Relaxed structures from a DFT study of these cases:
- tetrakis(dimethylamido)hafnium adsorbed on a full inhibitor layer of ethanol (bound by EtOH + OH* → C2H5O* + H2O; 4.5 per nm²) on hydroxylated monoclinic ZrO2(-111), with 4.5 bridging OH per nm²
- the reaction [C2H5O]* + Hf(NMe2)4 → NMe2* + [C2H5O]Hf(NMe2)3 (Hf(NMe2)4 = tetrakis(dimethylamido)hafnium) at a full inhibitor layer of ethanol (bound by EtOH + OH* → C2H5O* + H2O; 4.5 per nm²) on hydroxylated monoclinic ZrO2(-111), with 4.5 bridging OH per nm²
- tetrakis(dimethylamido)hafnium adsorbed on a full inhibitor layer of ethanol (bound by EtOH + OH* → C2H5O* + H2O; 4.5 per nm²), less one molecule per cell, on hydroxylated monoclinic ZrO2(-111), with 4.5 bridging OH per nm²
- the reaction O-H* + Hf(NMe2)4 → O-Hf(NMe2)3* + HNMe2 (Hf(NMe2)4 = tetrakis(dimethylamido)hafnium) at a full inhibitor layer of ethanol (bound by EtOH + OH* → C2H5O* + H2O; 4.5 per nm²), less one molecule per cell, on hydroxylated monoclinic ZrO2(-111), with 4.5 bridging OH per nm²
- the reaction [C2H5O]* + Hf(NMe2)4 → NMe2* + [C2H5O]Hf(NMe2)3 (Hf(NMe2)4 = tetrakis(dimethylamido)hafnium) at a full inhibitor layer of ethanol (bound by EtOH + OH* → C2H5O* + H2O; 4.5 per nm²), less one molecule per cell, on hydroxylated monoclinic ZrO2(-111), with 4.5 bridging OH per nm²

They can include metastable forms and reference structures, such as a clean host or a free molecule. Learned potentials proposed many of the starting structures, and made any amorphous part.

A slab (C20H60HfN4O78Zr36), relaxed in r2SCAN+rVV10 with the first 45 atoms held:
199
Lattice="11.9703 0 0 -4.9808 11.1149 0 0 0 32.5" pbc="T T F"
H 0.136 2.003 6.001
H 6.455 5.707 6.001
H 0.808 9.414 6
H 7.439 2.711 6.131
H 1.79 6.416 6.131
H -3.862 10.115 6.135
O -0.314 2.757 6.399
O 6.005 6.461 6.4
O 0.357 10.167 6.4
O 7.946 3.331 6.665
O 2.297 7.037 6.664
O -3.355 10.739 6.665
O 10.665 0.424 7.316
O 5.014 4.129 7.315
O -0.636 7.834 7.316
O 4.149 0.677 7.63
O 8.146 0.699 7.563
Zr 9.684 2.355 7.648
O -1.501 4.382 7.631
O 2.496 4.404 7.561
Zr 4.033 6.059 7.648
O -3.155 8.109 7.562
O 4.819 8.087 7.63
Zr -1.617 9.764 7.648
Zr 3.741 2.632 8.046
Zr -1.91 6.337 8.046
Zr 4.411 10.042 8.046
Zr 6.226 0.108 8.101
Zr 0.575 3.813 8.1
Zr 6.894 7.518 8.101
O 1.751 2.014 8.175
O 8.07 5.719 8.178
O 2.42 9.424 8.178
Zr 0.501 0.4 8.405
Zr 6.821 4.106 8.405
Zr 1.17 7.811 8.405
O 5.89 2.14 8.743
O 0.24 5.845 8.743
O 6.559 9.55 8.743
O -0.659 2.231 9.026
O 5.661 5.936 9.027
O 0.01 9.641 9.027
O 8.57 3.07 9.241
O 2.919 6.775 9.241
O -2.731 10.48 9.241
O 3.797 3.039 9.983
O -1.848 6.728 9.982
O 4.474 10.448 9.984
O 6.682 0.184 10.31
O 1.03 3.887 10.306
O 7.35 7.604 10.307
O 0.247 0.321 10.542
O 6.565 4.028 10.536
O 0.913 7.732 10.544
Zr 5.557 2.039 10.848
Zr 6.215 9.443 10.849
Zr -0.09 5.731 10.851
O 4.249 0.471 11.002
O -1.404 4.162 11.025
O 4.905 7.873 10.994
Zr 6.044 6.038 11.135
Zr -0.258 2.327 11.161
Zr 0.394 9.749 11.164
Zr 8.622 3.546 11.266
Zr 2.961 7.258 11.272
Zr -2.677 10.991 11.256
O -1.553 9.148 11.437
O 9.765 1.724 11.465
O 4.108 5.447 11.463
Zr 8.419 0.163 11.583
Zr 2.765 3.867 11.596
Zr -2.868 7.572 11.563
O 1.804 1.887 11.902
O 8.112 5.575 11.877
O 2.451 9.29 11.896
O 7.304 1.994 12.065
O 1.649 5.697 12.068
O -3.989 9.408 12.08
O 4.535 2.915 12.435
O -1.127 6.596 12.44
O 5.159 10.248 12.446
O 6.165 6.651 13.143
O -0.145 2.913 13.165
O 0.455 10.273 13.19
O 8.991 3.66 13.448
O -2.267 11.089 13.395
O 3.326 7.373 13.455
O 8.132 0.078 13.712
O 2.488 3.797 13.722
O -3.173 7.49 13.679
O 0.196 0.237 13.959
Zr 7.894 5.496 14.023
Zr 2.216 9.206 14.044
Zr 1.571 1.752 14.111
O 6.571 3.953 14.172
O 0.9 7.638 14.186
Zr -3.551 9.531 14.246
Zr 7.734 2.102 14.366
Zr 4.592 3.361 14.371
Zr 2.091 5.817 14.378
Zr -1.075 7.024 14.386
Zr 5.258 10.758 14.375
O 5.782 1.533 14.714
Zr -1.23 3.598 14.662
O 0.123 5.235 14.732
Zr 5.096 7.312 14.668
Zr -0.63 11.025 14.735
O 6.529 9.005 14.831
O 9.847 1.622 14.904
O 4.204 5.383 14.917
O -1.525 8.983 14.943
O 3.382 1.838 15.133
O 4.016 9.149 15.136
O -2.339 5.456 15.151
O 0.434 2.631 15.718
O 6.799 6.379 15.689
O 1.108 10.06 15.704
O -2.974 10.909 15.817
O 7.9 2.723 16.279
O 2.191 6.403 16.309
H 7.925 7.759 16.742
H 7.216 0.323 16.768
H 1.508 4.007 16.837
H 6.602 4.237 16.8
H 0.859 7.902 16.781
C 7.325 6.851 16.917
C 1.597 10.56 16.941
C 0.862 3.129 16.978
H 6.785 9.944 17.126
H -0.101 0.596 17.238
H 6.075 2.6 17.215
C 6.959 3.261 17.163
H 0.323 6.256 17.154
C 1.204 6.924 17.151
C -3.168 10.717 17.198
H 4.776 0.584 17.343
H -0.927 4.301 17.349
H 7.999 6.095 17.333
H 2.213 9.792 17.422
H 1.457 2.358 17.477
H 5.536 7.937 17.482
H -2.736 9.747 17.495
C -4.639 10.773 17.582
H 2.374 0.371 17.751
C -0.344 3.498 17.822
C 0.428 10.939 17.827
C 6.194 7.154 17.881
H -1.002 2.638 17.97
H 5.593 6.26 18.059
H -0.19 10.067 18.059
H 3.519 2.497 18.463
C 7.564 3.41 18.548
H 8.471 4.017 18.496
C 1.724 7.069 18.57
H 2.613 7.704 18.583
H -4.767 10.705 18.666
H 5.747 0.275 18.763
H -0.036 3.876 18.8
H 6.579 7.518 18.837
H 7.838 2.43 18.949
H 1.999 6.095 18.983
H 6.867 3.888 19.241
H 0.964 7.522 19.214
H 5.005 2.541 19.421
C 3.918 2.591 19.485
H 1.431 1.5 19.62
H -1.74 8.144 19.567
H 3.642 3.596 19.844
H -2.718 9.604 19.791
H 2.958 11.046 19.998
C -2.174 8.82 20.322
H 1.803 9.742 20.314
N 3.422 1.556 20.363
C 1.987 1.64 20.558
C 2.332 10.58 20.776
H -2.903 8.232 20.901
H 1.687 2.613 20.978
N -1.161 9.401 21.17
N 6.378 0.411 21.347
H 1.642 0.867 21.258
H 7.7 2.065 21.31
H 0.055 7.667 21.307
H 3.016 10.172 21.536
Hf 4.358 0.206 21.557
C -0.449 8.406 21.947
C 7.063 1.505 22.009
H 6.345 2.213 22.435
H -1.116 7.855 22.627
H 0.331 8.876 22.561
H 7.704 1.151 22.83
H 3.718 2.767 22.988
N 3.835 0.723 23.465
C 3.62 2.102 23.851
H 2.614 2.253 24.272
H -1.175 9.903 24.284
H 4.342 2.433 24.614
C -1.327 10.942 24.585
H -2.342 11.017 25.005
H 4.357 0.046 25.402

A slab (C20H60HfN4O78Zr36), relaxed in r2SCAN+rVV10 with the first 45 atoms held:
199
Lattice="11.9703 0 0 -4.9808 11.1149 0 0 0 32.5" pbc="T T F"
H 0.136 2.003 6.001
H 6.455 5.707 6.001
H 0.808 9.414 6
H 7.439 2.711 6.131
H 1.79 6.416 6.131
H -3.862 10.115 6.135
O -0.314 2.757 6.399
O 6.005 6.461 6.4
O 0.357 10.167 6.4
O 7.946 3.331 6.665
O 2.297 7.037 6.664
O -3.355 10.739 6.665
O 10.665 0.424 7.316
O 5.014 4.129 7.315
O -0.636 7.834 7.316
O 4.149 0.677 7.63
O 8.146 0.699 7.563
Zr 9.684 2.355 7.648
O -1.501 4.382 7.631
O 2.496 4.404 7.561
Zr 4.033 6.059 7.648
O -3.155 8.109 7.562
O 4.819 8.087 7.63
Zr -1.617 9.764 7.648
Zr 3.741 2.632 8.046
Zr -1.91 6.337 8.046
Zr 4.411 10.042 8.046
Zr 6.226 0.108 8.101
Zr 0.575 3.813 8.1
Zr 6.894 7.518 8.101
O 1.751 2.014 8.175
O 8.07 5.719 8.178
O 2.42 9.424 8.178
Zr 0.501 0.4 8.405
Zr 6.821 4.106 8.405
Zr 1.17 7.811 8.405
O 5.89 2.14 8.743
O 0.24 5.845 8.743
O 6.559 9.55 8.743
O -0.659 2.231 9.026
O 5.661 5.936 9.027
O 0.01 9.641 9.027
O 8.57 3.07 9.241
O 2.919 6.775 9.241
O -2.731 10.48 9.241
O 3.797 3.04 9.983
O -1.847 6.728 9.982
O 4.474 10.449 9.984
O 6.683 0.184 10.309
O 1.03 3.887 10.306
O 7.35 7.604 10.307
O 0.247 0.321 10.543
O 6.565 4.028 10.537
O 0.913 7.732 10.544
Zr 5.556 2.04 10.848
Zr 6.215 9.443 10.849
Zr -0.09 5.731 10.851
O 4.249 0.471 11.001
O -1.404 4.162 11.026
O 4.905 7.873 10.993
Zr 6.044 6.038 11.135
Zr -0.257 2.326 11.162
Zr 0.394 9.748 11.162
Zr 8.623 3.546 11.266
Zr 2.961 7.258 11.272
Zr -2.677 10.993 11.256
O -1.553 9.149 11.438
O 9.766 1.724 11.467
O 4.109 5.447 11.465
Zr 8.419 0.163 11.582
Zr 2.765 3.866 11.597
Zr -2.867 7.572 11.563
O 1.804 1.888 11.902
O 8.112 5.575 11.877
O 2.45 9.29 11.894
O 7.304 1.995 12.065
O 1.648 5.697 12.07
O -3.989 9.408 12.08
O 4.533 2.914 12.435
O -1.127 6.596 12.441
O 5.157 10.245 12.446
O 6.166 6.655 13.142
O -0.144 2.915 13.165
O 0.456 10.274 13.188
O 8.991 3.661 13.449
O -2.265 11.091 13.391
O 3.326 7.374 13.454
O 8.134 0.08 13.711
O 2.489 3.797 13.725
O -3.172 7.491 13.679
O 0.192 0.241 13.95
Zr 7.895 5.497 14.022
Zr 2.216 9.207 14.041
Zr 1.572 1.751 14.116
O 6.57 3.954 14.167
O 0.9 7.639 14.185
Zr -3.553 9.534 14.243
Zr 7.733 2.103 14.364
Zr 4.592 3.362 14.371
Zr 2.09 5.818 14.378
Zr -1.076 7.027 14.387
Zr 5.258 10.761 14.374
O 5.781 1.533 14.71
Zr -1.228 3.6 14.662
O 0.123 5.238 14.736
Zr 5.096 7.314 14.667
Zr -0.628 11.028 14.73
O 6.53 9.01 14.837
O 9.845 1.625 14.911
O 4.203 5.386 14.918
O -1.529 8.987 14.949
O 3.386 1.839 15.135
O 4.017 9.15 15.135
O -2.339 5.458 15.152
O 0.436 2.633 15.72
O 6.799 6.378 15.687
O 1.11 10.062 15.701
O -2.986 10.928 15.8
O 7.873 2.713 16.281
O 2.19 6.406 16.308
H 7.94 7.743 16.744
H 7.209 0.316 16.784
H 1.508 4.018 16.829
H 6.535 4.199 16.791
H 0.847 7.9 16.766
C 7.329 6.842 16.916
C 1.628 10.523 16.941
C 0.863 3.141 16.977
C 1.202 6.93 17.148
H 6.785 9.952 17.131
H -0.108 0.606 17.236
H 6.044 2.547 17.204
C 6.912 3.23 17.156
H 0.327 6.255 17.165
C -3.171 10.736 17.183
H -0.933 4.309 17.33
H 7.994 6.077 17.331
H 2.289 9.757 17.36
H 4.802 0.477 17.477
H 1.457 2.375 17.485
H 5.554 7.949 17.481
H -2.733 9.768 17.471
C -4.639 10.786 17.579
H 2.372 0.39 17.734
C -0.345 3.518 17.816
C 6.201 7.156 17.879
C 0.484 10.818 17.889
H -0.997 2.657 17.981
H 5.589 6.268 18.053
H -0.109 9.92 18.082
C 7.504 3.393 18.545
H 8.386 4.036 18.501
H 3.514 2.335 18.583
C 1.726 7.101 18.563
H 2.616 7.735 18.562
H -4.755 10.723 18.665
H 5.831 0.089 18.844
H -0.037 3.917 18.786
H 6.589 7.512 18.837
H 7.817 2.422 18.935
H 2.001 6.135 18.993
H 6.783 3.835 19.239
H 0.968 7.568 19.199
H -1.802 7.971 19.366
H 4.993 2.214 19.544
C 3.913 2.364 19.609
H -2.798 9.417 19.605
H 1.344 1.541 19.679
H 3.733 3.382 19.992
C -2.268 8.619 20.127
H 2.912 10.813 20.289
N 3.309 1.362 20.46
C 1.888 1.597 20.633
H -3.013 8.007 20.66
H 1.864 9.467 20.755
N -1.297 9.176 21.033
H 1.689 2.59 21.066
C 2.293 10.409 21.106
H 7.421 1.942 21.183
H -0.074 7.446 21.234
H 1.448 0.852 21.305
N 6.231 0.22 21.487
Hf -0.763 11.046 21.595
C -0.642 8.164 21.842
C 6.77 1.487 21.942
H 2.971 10.183 21.943
H 5.965 2.206 22.136
H -1.364 7.592 22.445
H 0.067 8.626 22.544
H 7.356 1.385 22.867
H -2.741 9.575 23.448
N 3.502 0.137 23.502
H 4.619 1.872 23.924
C -2.46 10.388 24.122
C 3.878 1.216 24.39
H -3.378 10.937 24.386
H 3.013 1.84 24.664
H -2.078 9.939 25.052
H 4.317 0.84 25.326

A slab (C20H60HfN4O78Zr36), relaxed in r2SCAN+rVV10 with the first 45 atoms held:
199
Lattice="11.9703 0 0 -4.9808 11.1149 0 0 0 32.5" pbc="T T F"
H 0.136 2.003 6.001
H 6.455 5.707 6.001
H 0.808 9.414 6
H 7.439 2.711 6.131
H 1.79 6.416 6.131
H -3.862 10.115 6.135
O -0.314 2.757 6.399
O 6.005 6.461 6.4
O 0.357 10.167 6.4
O 7.946 3.331 6.665
O 2.297 7.037 6.664
O -3.355 10.739 6.665
O 10.665 0.424 7.316
O 5.014 4.129 7.315
O -0.636 7.834 7.316
O 4.149 0.677 7.63
O 8.146 0.699 7.563
Zr 9.684 2.355 7.648
O -1.501 4.382 7.631
O 2.496 4.404 7.561
Zr 4.033 6.059 7.648
O -3.155 8.109 7.562
O 4.819 8.087 7.63
Zr -1.617 9.764 7.648
Zr 3.741 2.632 8.046
Zr -1.91 6.337 8.046
Zr 4.411 10.042 8.046
Zr 6.226 0.108 8.101
Zr 0.575 3.813 8.1
Zr 6.894 7.518 8.101
O 1.751 2.014 8.175
O 8.07 5.719 8.178
O 2.42 9.424 8.178
Zr 0.501 0.4 8.405
Zr 6.821 4.106 8.405
Zr 1.17 7.811 8.405
O 5.89 2.14 8.743
O 0.24 5.845 8.743
O 6.559 9.55 8.743
O -0.659 2.231 9.026
O 5.661 5.936 9.027
O 0.01 9.641 9.027
O 8.57 3.07 9.241
O 2.919 6.775 9.241
O -2.731 10.48 9.241
O 3.798 3.039 9.984
O -1.847 6.728 9.983
O 4.475 10.448 9.986
O 6.683 0.185 10.312
O 1.03 3.888 10.308
O 7.35 7.605 10.31
O 0.247 0.321 10.545
O 6.565 4.028 10.539
O 0.913 7.733 10.546
Zr 5.558 2.039 10.849
Zr -0.089 5.731 10.851
Zr 6.215 9.443 10.85
O 4.249 0.47 11.004
O -1.403 4.162 11.027
O 4.905 7.874 10.995
Zr 6.045 6.039 11.137
Zr -0.258 2.327 11.162
Zr 0.395 9.749 11.167
Zr 8.622 3.546 11.267
Zr 2.961 7.259 11.273
Zr -2.676 10.991 11.257
O -1.552 9.149 11.439
O 9.767 1.725 11.468
O 4.109 5.448 11.466
Zr 8.42 0.164 11.585
Zr 2.767 3.868 11.596
Zr -2.867 7.573 11.565
O 1.805 1.887 11.902
O 8.113 5.575 11.878
O 2.451 9.291 11.898
O 7.305 1.994 12.066
O 1.649 5.697 12.069
O -3.988 9.408 12.082
O 4.535 2.914 12.436
O -1.127 6.594 12.443
O 5.161 10.248 12.449
O 6.167 6.653 13.144
O -0.142 2.915 13.167
O 0.456 10.271 13.194
O -2.266 11.091 13.397
O 8.992 3.66 13.451
O 3.325 7.375 13.457
O 8.133 0.08 13.716
O 2.489 3.799 13.724
O -3.173 7.489 13.682
O 0.2 0.237 13.968
Zr 7.897 5.496 14.024
Zr 2.214 9.207 14.047
Zr 1.573 1.754 14.11
O 6.572 3.953 14.171
O 0.902 7.637 14.192
Zr -3.55 9.531 14.251
Zr 7.734 2.103 14.37
Zr 4.594 3.362 14.373
Zr 2.093 5.818 14.382
Zr -1.075 7.024 14.389
Zr 5.259 10.759 14.378
O 5.782 1.534 14.718
Zr -1.227 3.598 14.665
O 0.126 5.236 14.74
Zr 5.096 7.314 14.67
Zr -0.633 11.027 14.74
O 6.531 9.007 14.839
O 9.849 1.623 14.908
O 4.207 5.384 14.914
O -1.524 8.981 14.944
O 3.383 1.841 15.135
O 4.018 9.151 15.137
O -2.337 5.456 15.152
O 0.437 2.631 15.719
O 6.8 6.379 15.689
O 1.107 10.063 15.711
O -2.958 10.909 15.819
O 7.9 2.723 16.283
O 2.21 6.407 16.311
H 7.22 0.329 16.767
H 1.521 4.012 16.823
H 6.582 4.222 16.801
H 7.937 7.745 16.75
H 0.869 7.894 16.799
C 7.328 6.841 16.918
C 1.619 10.553 16.943
C 0.883 3.129 16.973
H 6.082 2.579 17.23
C 6.955 3.253 17.168
H 0.363 6.243 17.199
C 1.235 6.922 17.17
H 6.826 9.921 17.158
C -3.134 10.716 17.203
H -0.078 0.574 17.268
H 7.994 6.077 17.332
H 4.799 0.548 17.411
H -0.907 4.289 17.371
H 2.259 9.787 17.396
H 1.491 2.361 17.461
H 5.553 7.947 17.487
H -2.688 9.75 17.495
C -4.601 10.756 17.607
H 2.404 0.378 17.75
C -0.311 3.492 17.837
C 6.197 7.15 17.881
C 0.468 10.901 17.865
H -0.961 2.627 17.995
H 5.582 6.261 18.043
H -0.135 10.018 18.092
H 3.56 2.447 18.461
C 7.566 3.42 18.549
H 8.464 4.04 18.488
C 1.788 7.087 18.575
H 2.669 7.733 18.56
H -4.71 10.687 18.693
H 5.808 0.218 18.804
H 0.012 3.871 18.81
H 6.581 7.495 18.844
H 7.856 2.447 18.955
H 2.087 6.119 18.988
H 6.865 3.892 19.243
H 1.039 7.535 19.235
H 5.036 2.451 19.438
C 3.95 2.542 19.487
H -1.573 8.1 19.535
H 1.423 1.542 19.611
H -2.636 9.504 19.734
H 3.706 3.562 19.828
H 7.977 0.008 20.124
C -2.068 8.748 20.278
N 3.406 1.539 20.374
H 1.895 9.78 20.464
C 1.974 1.685 20.552
H -2.781 8.118 20.832
H 1.711 2.684 20.937
C 2.37 10.66 20.904
N -1.118 9.38 21.161
H 1.593 0.948 21.27
H 7.589 2.188 21.33
N 6.356 0.467 21.407
H 0.202 7.726 21.358
Hf 4.342 0.19 21.575
H 3.05 10.317 21.7
C 6.963 1.623 22.036
C -0.383 8.428 21.971
H 6.195 2.309 22.411
H -1.048 7.833 22.615
H 0.33 8.946 22.629
H 7.598 1.342 22.891
H 3.809 2.711 23.08
N 3.721 0.647 23.47
C 3.597 2.023 23.904
H -1.545 9.807 24.18
H 2.578 2.244 24.26
C -1.615 10.841 24.526
H 4.288 2.262 24.728
H -2.647 11.003 24.875
H -0.958 10.947 25.404

A slab (C20H60HfN4O78Zr36), relaxed in r2SCAN+rVV10 with the first 45 atoms held:
199
Lattice="11.9703 0 0 -4.9808 11.1149 0 0 0 32.5" pbc="T T F"
H 0.136 2.003 6.001
H 6.455 5.707 6.001
H 0.808 9.414 6
H 7.439 2.711 6.131
H 1.79 6.416 6.131
H -3.862 10.115 6.135
O -0.314 2.757 6.399
O 6.005 6.461 6.4
O 0.357 10.167 6.4
O 7.946 3.331 6.665
O 2.297 7.037 6.664
O -3.355 10.739 6.665
O 10.665 0.424 7.316
O 5.014 4.129 7.315
O -0.636 7.834 7.316
O 4.149 0.677 7.63
O 8.146 0.699 7.563
Zr 9.684 2.355 7.648
O -1.501 4.382 7.631
O 2.496 4.404 7.561
Zr 4.033 6.059 7.648
O -3.155 8.109 7.562
O 4.819 8.087 7.63
Zr -1.617 9.764 7.648
Zr 3.741 2.632 8.046
Zr -1.91 6.337 8.046
Zr 4.411 10.042 8.046
Zr 6.226 0.108 8.101
Zr 0.575 3.813 8.1
Zr 6.894 7.518 8.101
O 1.751 2.014 8.175
O 8.07 5.719 8.178
O 2.42 9.424 8.178
Zr 0.501 0.4 8.405
Zr 6.821 4.106 8.405
Zr 1.17 7.811 8.405
O 5.89 2.14 8.743
O 0.24 5.845 8.743
O 6.559 9.55 8.743
O -0.659 2.231 9.026
O 5.661 5.936 9.027
O 0.01 9.641 9.027
O 8.57 3.07 9.241
O 2.919 6.775 9.241
O -2.731 10.48 9.241
O 3.806 3.032 9.983
O -1.862 6.73 10.002
O 4.476 10.444 9.977
O 6.681 0.184 10.297
O 1.025 3.901 10.32
O 7.359 7.602 10.327
O 0.242 0.308 10.543
O 6.568 4.037 10.54
O 0.919 7.73 10.543
Zr 5.558 2.033 10.848
Zr 6.249 9.435 10.848
Zr -0.155 5.765 10.901
O 4.252 0.474 11.016
O -1.42 4.161 11.019
O 4.911 7.877 10.98
Zr -0.259 2.326 11.15
Zr 6.055 6.05 11.136
Zr 0.397 9.743 11.138
Zr 2.984 7.275 11.245
Zr 8.613 3.554 11.265
Zr -2.683 10.978 11.269
O -1.538 9.16 11.442
O 9.759 1.726 11.46
O 4.094 5.446 11.455
Zr 8.42 0.159 11.565
Zr 2.767 3.84 11.562
Zr -2.809 7.559 11.669
O 1.799 1.878 11.879
O 8.097 5.594 11.913
O 2.441 9.289 11.885
O 7.289 1.99 12.058
O 1.65 5.705 12.103
O -3.973 9.393 12.102
O 5.134 10.231 12.42
O 4.544 2.915 12.452
O -1.1 6.611 12.512
O -0.121 2.946 13.134
O 6.097 6.61 13.161
O 0.477 10.259 13.177
O 2.693 0.003 13.407
O 8.921 3.647 13.411
O 3.307 7.388 13.421
O 8.109 0.075 13.699
O 2.486 3.764 13.68
O -3.193 7.508 13.802
O 0.174 0.234 13.894
Zr 7.863 5.51 14.043
Zr 2.203 9.202 14.043
Zr 1.529 1.74 14.117
Zr 2.021 5.778 14.175
Zr 7.735 2.113 14.323
O 6.502 4.005 14.271
Zr -3.567 9.573 14.309
Zr 5.237 10.754 14.332
Zr 4.548 3.357 14.391
O 0.977 7.62 14.474
Zr -1.247 3.596 14.616
O 5.768 1.581 14.702
Zr 5.07 7.342 14.679
Zr -0.576 11.048 14.679
O 9.843 1.63 14.77
O 0.186 5.19 14.765
Zr -1.091 7.054 14.768
O 6.446 9.008 14.754
O -1.534 9.14 14.941
O 3.351 1.808 15.145
O -2.357 5.356 15.073
O 3.943 5.45 15.062
O 3.968 9.148 15.142
O 0.345 2.581 15.709
O 6.738 6.442 15.748
O 1.128 10.151 15.743
O -3.36 10.902 15.95
O 8.034 2.715 16.226
H 8.318 7.63 16.388
H 7.395 0.463 16.529
C 7.37 7.216 16.77
C 1.853 10.688 16.847
N -1.001 6.911 16.867
H -1.633 10.304 16.923
H 6.735 8.07 17.027
H 11.216 0.487 17.081
C 0.31 2.359 17.117
H 6.822 4.15 17.057
H -1.476 4.874 17.131
H 2.157 7.201 17.137
H -0.334 8.867 17.129
C -2.544 10.904 17.094
H 10.155 1.905 17.217
H 6.261 2.489 17.234
C 7.162 3.122 17.24
H 2.593 9.949 17.167
H 2.766 0.815 17.307
H 4.493 8.093 17.326
H 1.255 1.911 17.423
H 4.466 6.299 17.446
C 11.112 1.481 17.527
H 0.245 3.331 17.619
H 5.157 0.65 17.694
H 8.354 5.587 17.743
C -0.99 5.704 17.654
C -0.624 8.01 17.726
H 0.035 5.404 17.923
C 4.17 7.234 17.928
C 7.678 6.398 17.998
C 0.958 11.069 18.011
C 2.666 7.296 18.111
H -3.513 9.285 18.139
C -3.237 10.325 18.313
H 6.768 5.982 18.435
H 0.225 7.746 18.37
H -1.444 8.302 18.403
H 2.385 8.282 18.504
H 0.484 10.199 18.465
H -4.141 10.886 18.546
H 11.099 1.363 18.614
C 7.855 3.013 18.587
H 8.74 3.654 18.614
H 5.089 4.094 18.587
H -1.536 5.838 18.602
H 3.414 3.545 18.705
H 8.169 7.026 18.747
H 6.531 0.459 18.777
H 8.189 1.987 18.754
H 4.685 7.3 18.89
O 2.201 6.306 18.978
H -2.572 10.362 19.18
C 4.365 3.609 19.257
H 4.702 2.574 19.425
H 7.197 3.303 19.407
H -0.928 3.567 19.841
H 0.82 1.699 19.996
N 4.193 4.333 20.502
H -0.551 5.093 20.647
Hf 2.369 5.187 20.561
N 1.007 3.682 20.721
C -0.404 4.008 20.702
H 6.202 4.951 20.748
C 1.244 2.261 20.84
H 2.316 2.054 20.875
C 5.399 4.425 21.285
H 3.493 7.748 21.267
H 5.786 3.429 21.549
H -0.911 3.655 21.613
H 0.793 1.853 21.757
H 5.202 4.965 22.213
N 2.276 6.325 22.233
C 2.962 7.603 22.215
H 2.264 8.445 22.332
H 3.707 7.677 23.021
H 1.029 5.153 23.436
C 1.551 6.111 23.465
H 0.807 6.902 23.642
H 2.227 6.103 24.333
